Relaxed structures: amorphous Ge10Sb7Te70S13

A learned potential made each cell by melting and quenching, and DFT then relaxed it at 0 K.

A cell of the glass, with its volume free (Ge10S13Sb6Te69), relaxed in r2SCAN+rVV10:
98
Lattice="14.9314 0 0 0 14.9314 0 0 0 14.9314" pbc="T T T"
Te 10.152 8.736 0.022
Sb 4.41 9.622 0.023
Te 4.856 13.751 0.169
S 9.353 2.82 0.509
Te 0.573 7.857 0.726
Te 0.645 14.237 1.307
Te 3.217 7.412 1.401
Te 13.014 1.436 1.492
Te 6.789 8.589 1.495
Te 11.029 14.322 1.52
Te 1.202 4.065 1.561
Te 8.472 12.202 1.687
Te 2.845 12.461 1.677
Te 6.921 14.527 1.951
Te 11.273 4.321 2.388
Te 9.477 6.648 2.476
Te 12.55 11.484 2.936
Te 4.854 2.183 3.081
Te 5.903 4.71 3.09
Te 12.912 8.718 3.267
Te 13.61 5.543 3.385
Ge 2.347 2.722 3.522
Te 5.72 10.741 3.489
Te 1.278 0.42 4.197
Te 13.735 1.676 4.219
Te 1.368 9.864 4.214
Te 8.442 1.841 4.404
Te 10.569 8.012 4.619
Ge 1.657 6.915 4.847
S 4.098 7.362 4.76
Ge 3.868 9.674 4.846
Te 8.989 12.384 4.831
Te 10.335 14.749 5.081
Te 10.575 3.467 5.216
S 4.15 13.7 5.528
Te 12.111 12.197 5.59
Te 2.372 4.098 5.812
Te 6.54 4.651 5.845
S 14.682 12.687 5.771
Te 13.143 5.597 6.124
Ge 5.345 6.833 6.625
S 6.911 8.478 6.77
Te 14.8 3.504 6.935
S 3.795 10.116 7.024
Ge 1.377 10.219 6.997
Sb 5.655 12.258 7.044
Ge 3.526 14.592 7.448
Te 1.261 7.439 7.471
S 7.432 14.098 7.519
Te 12.721 9.191 7.556
S 1.426 0.4 7.742
Ge 14.734 13.727 7.705
S 12.976 0.146 7.872
Te 10.233 1.971 7.873
S 4.584 1.566 7.959
Te 7.815 2.953 8.673
Te 3.794 6.681 8.737
Te 10.311 12.29 8.713
Ge 6.51 0.69 8.784
S 4.108 13 8.867
Ge 7.253 8.462 9
Te 10.067 6.268 9.271
Te 12.793 7.035 9.351
S 9.465 8.626 9.378
Te 12.219 3.207 9.694
Te 6.546 6.184 9.925
Sb 12.397 10.788 9.908
Te 14.844 12.308 9.875
Te 1.904 3.66 10.131
Te 6.516 10.741 10.068
Sb 12.944 0.503 10.328
Sb 3.76 10.069 10.627
Te 10.079 14.341 10.551
Te 1.171 1.077 10.755
Te 6.239 0.011 11.304
Te 4.899 2.445 11.577
Te 14.542 4.587 11.728
Te 0.603 8.884 11.765
Te 8.746 4.437 12.024
Te 1.962 6.541 12.23
Te 3.127 12.187 12.363
Te 4.634 8.085 12.505
Te 9.364 10.579 12.706
Te 11.435 12.55 12.826
S 11.152 1.348 12.994
Te 14.909 1.746 13.246
Te 6.754 3.133 13.544
Te 12.633 8.37 13.456
Ge 10.565 3.427 13.598
Te 14.701 13.85 13.558
Te 7.17 11.943 13.893
Te 12.488 5.091 14.007
Te 7.889 7.226 14.143
Te 1.553 10.335 14.08
Te 2.762 3.278 14.374
Sb 9.316 0.483 14.511
Te 12.898 10.855 14.644
Te 4.957 5.224 14.703

A cell of the glass, with its volume free (Ge10S13Sb8Te71), relaxed in r2SCAN+rVV10:
102
Lattice="15.2589 0 0 0 15.2589 0 0 0 15.2589" pbc="T T T"
Te 10.684 7.272 0.029
Ge 4.202 1.968 0.141
Te 8.437 1.984 0.102
Te 8.532 10.076 0.233
Te 1.893 12.409 0.203
Sb 3.351 5.137 0.437
Te 9.377 14.689 0.48
Te 14.617 4.843 0.572
Te 5.336 14.925 0.578
Te 12.352 10.437 1.36
Sb 6.462 11.574 1.383
Te 2.302 10.124 1.629
Te 2.387 2.779 1.781
Ge 14.159 12.815 1.871
Te 0.833 6.583 2.223
Te 1.636 14.275 2.441
Te 13.219 1.231 2.565
Te 10.39 5.035 2.786
Te 7.174 5.862 2.818
Te 4.438 6.522 2.838
Ge 6.235 15.027 3.017
Te 12.716 6.553 3.075
Te 8.614 13.906 3.062
Sb 8.756 8.772 3.333
S 6.005 1.983 3.399
Te 15.161 10.877 3.541
Te 6.255 10.037 3.686
Te 12.641 14.061 3.757
S 9.533 1.842 4.247
S 10.351 10.604 4.239
Te 1.046 4.712 4.503
Te 2.032 12.499 4.461
S 5.176 13.999 4.719
Ge 10.762 3.624 4.928
Ge 7.525 2.42 4.996
Te 3.83 4.813 5.09
Te 1.103 0.967 5.317
Te 13.137 2.712 5.364
Te 12.485 7.93 5.399
Te 7.171 4.968 5.457
S 8.61 8.017 5.733
Te 1.724 8.516 5.714
Sb 4.605 0.812 6.015
Ge 9.524 9.988 6.199
Te 12.973 11.73 6.547
Sb 4.375 8.111 6.678
S 8.002 11.533 6.693
S 6.966 1.287 6.811
Te 13.756 6.043 7.002
Te 0.871 2.986 7.122
Te 10.352 15.075 7.108
Te 0.442 13.888 7.211
Te 9.953 4.228 7.324
S 4.525 10.533 7.374
Te 0.335 7.81 8.017
Te 11.457 9.814 7.997
Ge 6.604 10.471 8.098
Sb 11.684 2.128 8.203
Ge 12.084 13.52 8.238
Te 4.43 14.398 8.314
Te 3.794 3.398 8.517
Te 1.07 11.345 8.504
S 7.058 8.286 8.558
S 3.633 7.203 8.863
Te 14.07 14.928 9.222
Te 2.816 0.995 9.55
Te 6.369 3.74 9.579
Te 9.803 7.607 9.84
S 6.988 11.826 9.816
Ge 5.443 7.702 10.074
Te 8.601 15.116 10.082
Te 14.164 3.477 10.187
Te 10.833 12.081 10.181
Te 9.782 2.425 10.556
Te 2.501 12.098 10.705
Te 12.398 7.342 10.854
Te 13.32 11.059 11.125
Te 11.908 4.584 11.4
Te 5.99 5.634 11.546
Te 0.43 6.259 11.527
S 4.971 9.363 11.499
Ge 6.924 10.513 11.615
Te 11.021 14.407 11.823
Te 6.621 14.796 12.084
Te 8.934 8.898 12.172
Te 2.44 3.874 12.436
Te 0.946 10.7 12.555
Te 3.46 1.287 12.959
Sb 15.043 3.3 13.116
Te 1.784 8.068 13.194
Te 13.249 12.993 13.266
Te 7.429 12.477 13.356
Te 9.339 5.434 13.702
Te 0.403 0.673 14.047
Sb 13.202 6.751 14.038
Te 10.824 3.18 14.46
Te 10.924 11.715 14.594
Te 12.98 0.454 15.001
Te 4.606 9.916 15.013
Te 14.369 9.097 15.101
S 5.431 3.846 15.161
Te 5.732 7.415 15.205

A cell of the glass, with its volume free (Ge10S13Sb6Te69), relaxed in r2SCAN+rVV10:
98
Lattice="14.9328 0 0 0 14.9328 0 0 0 14.9328" pbc="T T T"
Ge 5.707 2.578 0.346
Te 9.812 9.951 0.455
Te 12.686 9.895 0.654
S 5.687 4.716 0.917
Te 0.204 7.028 0.88
Te 14.639 3.313 1.022
Te 11.484 14.316 0.971
Te 9.575 5.596 1.074
Te 0.903 9.717 1.342
Sb 9.446 2.887 1.597
Te 5.301 10.162 1.795
Te 4.467 1.102 2.131
Sb 9.592 12.652 2.348
Te 2.07 3.492 2.439
Te 0.544 14.406 2.376
Te 6.721 14.359 2.392
Ge 1.692 6.057 2.834
S 3.521 7.344 2.763
Ge 13.025 0.24 2.927
Ge 6.438 4.563 3.024
Te 10.069 8.791 3.032
Te 12.838 2.866 3.088
Te 3.473 11.851 3.185
Te 13.026 6.787 3.449
S 7.911 3.014 3.558
S 6.905 6.689 3.617
Te 7.318 10.765 4.147
Te 11.296 11.124 4.109
Ge 5.675 12.809 4.235
S 4.682 4.276 4.42
Ge 4.809 6.534 4.42
Te 9.474 14.746 4.454
Te 14.649 10.812 4.809
Te 0.302 6.082 5.045
Te 1.287 13.84 4.999
Te 11.013 5.584 5.065
Te 12.124 14.245 5.23
Te 2.806 1.123 5.731
Te 1.966 9.896 6.111
S 5.505 13.954 6.138
S 14.088 2.379 6.347
S 4.359 7.41 6.37
Te 8.896 11.97 6.41
Te 10.445 3.11 6.694
Te 10.204 7.447 7.019
Sb 6.562 8.528 7.032
Ge 1.165 2.315 7.285
Te 13.259 11.173 7.311
Te 2.551 4.548 7.368
S 5.13 10.536 7.446
Sb 6.46 12.535 7.921
Te 7.175 4.958 7.977
Te 13.713 5.67 8.027
Te 8.811 1.068 8.241
Sb 12.767 2.986 8.334
Te 14.27 13.562 8.312
Te 0.623 9.282 8.528
Te 8.985 9.953 8.591
Te 5.407 2.95 8.787
Te 2.011 12.515 8.885
Te 10.261 13.805 8.924
Ge 11.566 6.577 9.104
S 0.774 1.43 9.317
Te 6.745 7.168 9.523
Te 2.956 8.097 9.571
Te 2.874 0.127 9.83
Sb 1.694 5.567 9.908
S 10.462 4.888 10.109
Te 12.262 10.659 10.278
Te 7.293 1.837 10.604
Ge 12.125 8.153 10.905
Te 7.763 10.693 10.967
Te 3.767 11.179 11.123
Te 12.073 14.928 11.126
Te 4.111 4.879 11.342
Te 5.203 13.519 11.31
Te 13.871 4.675 11.988
Te 14.356 7.451 12.074
S 10.26 7.972 12.144
Te 14.765 10.828 12.077
Ge 10.099 5.724 12.184
Te 9.955 11.716 12.445
Te 9.935 0.993 12.512
Te 7.56 5.19 12.551
Te 4.511 2.149 12.92
Te 1.312 2.308 12.964
Te 13.713 1.056 13.414
Te 4.674 8.459 13.363
Te 3.016 6.175 13.572
Te 8.464 13.651 13.745
Te 1.415 14.523 13.692
Te 2.106 10.677 13.911
Te 4.433 14.348 13.947
Te 7.211 7.519 14.038
Te 11.753 4.896 14.063
Te 13.243 12.123 14.081
Te 6.182 11.36 14.392
S 7.758 1.827 14.917

A cell of the glass, with its volume free (Ge10S13Sb8Te71), relaxed in r2SCAN+rVV10:
102
Lattice="15.1677 0 0 0 15.1677 0 0 0 15.1677" pbc="T T T"
Te 0.652 4.212 0.142
Te 7.406 12.609 0.115
Te 4.518 6.276 0.249
Ge 7.187 9.946 0.15
Ge 3.967 10.992 0.174
Te 12.974 15.028 0.296
S 1.981 9.957 0.425
S 10.91 5.526 0.522
S 9.282 2.078 0.807
S 5.962 1.977 0.965
Te 4.025 13.468 1.131
Te 7.116 5.812 1.179
Te 14.312 7.589 1.282
Te 1.179 13.551 1.261
S 5.32 9.744 1.42
Te 2.074 2.272 1.455
Te 8.847 8.605 1.713
Te 13.804 10.358 2.028
Te 2.915 5.751 2.45
Te 10.322 10.956 2.462
S 12.037 3.005 2.644
Te 13.334 13.556 2.602
Sb 11.893 5.397 2.795
Sb 1.376 10.663 2.756
Te 8.105 12.567 2.784
Te 14.386 1.71 3.733
S 7.483 2.932 3.8
S 5.671 0.008 3.927
Te 2.026 8.014 3.871
Sb 6.714 5.341 4.009
Te 9.418 6.256 4.215
Te 9.814 0.501 4.445
Te 0.158 4.218 4.362
Te 1.422 15.023 4.429
Te 5.514 8.323 4.69
Ge 6.084 1.88 5.099
Te 4.497 11.459 5.082
S 4.124 2.945 5.373
Te 14.231 10.808 5.367
Te 8.05 9.11 5.607
Te 11.781 14.194 5.629
Te 10.595 2.85 5.678
Te 13.485 8.132 5.736
Ge 5.411 13.815 5.666
Ge 2.906 1.18 6.103
S 7.488 13.236 6.364
Ge 6.689 11.135 6.479
Te 13.812 4.586 6.711
S 7.036 1.373 7.071
Te 4.3 7.348 7.148
Sb 0.585 6.743 7.161
Te 10.34 10.911 7.211
Ge 8.502 3.068 7.264
Te 6.838 5.084 7.343
S 4.234 14.909 7.262
Te 2.193 9.361 7.713
Ge 1.371 13.231 7.693
Te 10.89 6.151 7.86
Te 14.793 0.155 8.093
Te 1.552 2.137 8.092
Te 14.698 11.237 8.154
Te 10.777 14.358 8.253
Sb 12.027 8.712 8.428
Sb 11.528 1.894 8.792
Te 8.386 7.131 8.88
Te 6.38 10.574 9.129
Te 2.868 5.512 9.228
S 9.311 2.849 9.351
Ge 9.043 10.802 9.485
Te 14.58 7.294 9.715
Te 6.372 13.377 9.928
Te 13.335 4.896 10.198
Te 2.393 13.166 10.275
Te 2.781 10.212 10.512
Te 6.564 1.311 10.573
Te 13.242 13.792 10.558
Te 10.054 8.768 10.83
Te 7.18 5.634 10.998
Te 9.001 12.844 11.121
Te 0.4 3.5 11.15
Te 3.719 1.656 11.311
Te 3.41 7.241 11.319
Te 11.589 1.329 11.687
Te 11.888 11.508 11.729
Te 0.395 14.237 12.122
Te 10.227 3.697 12.481
Te 14.67 9.204 12.653
Te 7.544 0.427 12.909
Te 6.626 8.997 12.927
Te 4.625 11.273 12.859
Te 4.14 3.875 13.115
Te 8.516 6.675 13.1
Te 1.387 7.142 13.187
Te 14.332 2.717 13.487
Te 3.811 14.996 13.513
Te 12.856 7.644 14.109
Te 0.69 12.087 14.061
Sb 7.619 2.905 14.377
Te 11.227 11.485 14.533
Te 10.427 14.1 14.86
Ge 4.104 2.033 14.978
Sb 11.363 3.14 15.119

A cell of the glass, with its volume free (Ge10S13Sb6Te69), relaxed in r2SCAN+rVV10:
98
Lattice="14.9212 0 0 0 14.9212 0 0 0 14.9212" pbc="T T T"
S 14.31 7.402 0.027
Te 11.455 5.183 0.065
Te 0.381 3.568 0.193
Te 7.861 8.526 0.339
Sb 1.162 9.194 0.294
S 9.452 1.163 0.388
Te 13.631 1.068 0.506
S 2.745 7.413 0.97
Te 4.994 11.947 1.104
Te 0.841 13.077 1.07
Te 11.704 13.799 1.102
Ge 7.457 1.714 1.241
Te 5.961 6.249 1.21
Sb 13.397 11.519 1.55
Ge 13.335 4.349 1.801
Te 9.923 6.475 2.057
Ge 13.762 7.725 2.194
Te 2.354 1.256 2.293
S 6.31 0.195 2.446
Te 3.997 3.541 2.414
S 8.054 3.477 2.506
Te 2.682 11.405 2.477
Te 11.426 8.743 2.676
S 0.28 9.225 2.87
Te 8.801 11.868 2.857
Te 13.002 2.18 3.214
S 14.07 5.83 3.316
Te 6.368 10.135 3.554
Ge 7.857 14.111 3.736
Te 4.01 8.271 3.941
S 9.599 0.552 4.084
Te 12.67 12.911 4.151
Ge 8.656 2.555 4.467
Te 2.516 4.488 4.614
Te 0.409 13.296 4.786
Te 0.848 2.398 5.141
Te 8.215 8.81 5.249
Te 10.617 3.972 5.412
Te 6.965 6.348 5.395
Te 3.721 14.318 5.401
S 6.732 2.686 5.625
Te 6.821 13.487 6.073
Te 12.593 6.787 6.335
Te 9.318 12.114 6.327
Te 12.704 0.834 6.486
Te 4.125 11.794 6.562
Te 4.407 8.424 6.677
Ge 8.978 5.443 6.852
Te 0.27 9.603 7.047
Te 2.062 0.864 7.508
Sb 14.734 13.892 7.513
S 8.93 0.873 7.774
Ge 7.337 2.431 7.788
Te 2.43 6.908 7.829
Te 10.375 7.474 7.834
Te 12.95 11.053 7.811
Te 14.151 5.076 7.881
Ge 13.175 2.647 8.281
Te 3.774 4.436 8.316
Te 2.025 11.325 8.366
S 8.065 4.398 8.642
Te 7.4 9.843 8.745
Te 5.224 1.74 9.073
Te 9.27 11.998 9.111
S 11.343 3.095 9.503
Ge 10.143 1.183 9.647
Te 0.392 2.166 9.689
Te 11.663 14 9.928
Te 5.05 7.757 10.414
Te 13.619 11.387 10.5
Te 4.624 12.278 10.518
Sb 5.254 4.956 10.66
Te 11.961 5.811 10.66
Te 13.538 8.183 10.91
Te 6.2 14.532 11.08
Te 7.664 8.614 11.218
Te 8.603 1.962 11.644
Te 0.922 6.28 11.558
Te 0.796 13.826 11.588
Te 10.313 10.376 11.821
Te 9.803 6.227 12.246
Te 1.986 8.746 12.305
Te 2.082 1.237 12.647
Te 12.826 1.34 12.57
Te 2.794 12.192 12.587
Te 3.185 4.698 12.703
Te 13.673 4.154 12.804
Te 11.449 13.7 13.082
Te 7.373 13.102 13.315
Ge 9.123 0.055 13.371
Sb 12.2 8.896 13.523
S 13.66 10.818 13.775
Sb 4.192 7.284 13.921
Te 7.351 4.895 14.121
Te 5.693 10.02 14.064
Te 5.788 2.555 14.331
Te 9.695 10.674 14.515
Te 3.501 0.238 14.839

A cell of the glass, with its volume free (Ge10S13Sb8Te71), relaxed in r2SCAN+rVV10:
102
Lattice="15.1976 0 0 0 15.1976 0 0 0 15.1976" pbc="T T T"
Te 1.935 1.074 0.026
Ge 8.677 7.694 0.106
Ge 5.202 13.185 0.302
S 10.13 3.983 0.406
Te 5.206 10.545 0.437
Te 14.977 14.098 0.424
Ge 10.364 1.756 0.63
Te 1.563 6.637 0.737
Te 12.622 12.297 0.726
Te 2.448 10.695 1.017
Te 13.389 9.374 1.131
S 7.05 14.215 1.117
Te 13.119 6.364 1.436
S 12.414 1.337 1.456
S 3.774 13.992 1.89
S 9.153 1.131 2.409
Te 5.037 2.477 2.441
Te 0.16 3.894 2.35
Te 7.32 4.327 2.415
Te 9.411 6.943 2.537
Te 9.254 10.945 2.528
Ge 5.621 15.059 2.639
Te 5.05 6.268 2.933
Te 1.591 1.678 3.3
Te 0.308 12.041 3.516
Te 2.5 7.556 3.622
Sb 11.344 1.178 3.674
Te 7.815 8.925 3.697
Te 11.094 3.955 4.32
Te 13.926 7.495 4.303
Te 14.686 0.238 4.475
Te 12.178 9.63 4.511
Sb 8.325 3.377 4.948
Te 2.783 11.316 4.851
Te 6.146 14.278 5.056
Ge 5.192 5.421 5.405
Ge 14.129 11.116 5.479
Te 10.34 12.729 5.547
Te 4.925 2.758 5.558
Te 3.522 13.849 5.865
Te 1.388 5.132 5.998
Te 5.229 9.718 6.108
Te 7.612 5.747 6.327
Te 14.083 2.1 6.396
Te 3.417 7.273 6.379
Sb 13.215 6.071 6.701
Te 12.882 13.112 6.718
Te 0.77 9.772 6.921
Te 9.049 10.728 7.075
Te 10.668 7.125 7.241
Te 10.467 1.106 7.619
Te 0.694 13.473 7.579
Sb 11.676 9.595 8.152
Te 5.45 2.757 8.47
Te 14.361 7.984 8.503
S 7.565 8.513 8.493
Te 10.489 3.663 8.615
S 7.601 14.019 8.566
Te 15.01 0.631 8.717
Te 1.578 4.3 8.674
Ge 5.884 10.171 8.7
Te 2.828 1.381 8.89
Te 13.139 3.969 9.282
Te 4.189 5.096 9.326
Te 4.503 14.33 9.586
Ge 9.3 15.061 9.58
Sb 8.282 11.899 9.664
Te 2.477 12.366 10.016
Te 4.04 8.762 10.058
Te 13.425 11.836 10.42
S 10.349 13.294 10.426
Ge 8.415 8.004 10.546
Te 10.757 9.229 10.799
Te 0.298 10.179 10.919
S 8.698 1.503 10.997
Te 7.436 5.541 11.124
Te 0.174 14.168 11.575
Te 1.362 6.641 11.822
Te 4.154 10.974 11.836
Te 13.372 2.851 11.936
Te 12.903 0.196 12.228
Te 5.302 3.313 12.175
S 7.322 9.17 12.18
Te 2.103 0.9 12.382
Sb 5.793 7.284 12.683
Te 7.411 13.247 12.683
Sb 2.225 4.193 12.859
Ge 8.224 0.533 12.971
Te 4.752 14.04 13.012
Te 12.116 11.516 13.244
Sb 10.69 4.792 13.352
Te 14.052 9.434 13.554
S 10.247 7.213 13.814
Te 13.366 5.681 13.893
Te 2.016 8.535 13.903
S 10.181 0.337 14.12
Te 1.357 12.405 14.181
Te 6.679 2.152 14.272
Te 15.124 3.151 14.788
S 6.694 6.756 14.998
Te 3.676 5.059 15.075
Te 8.549 10.326 15.102
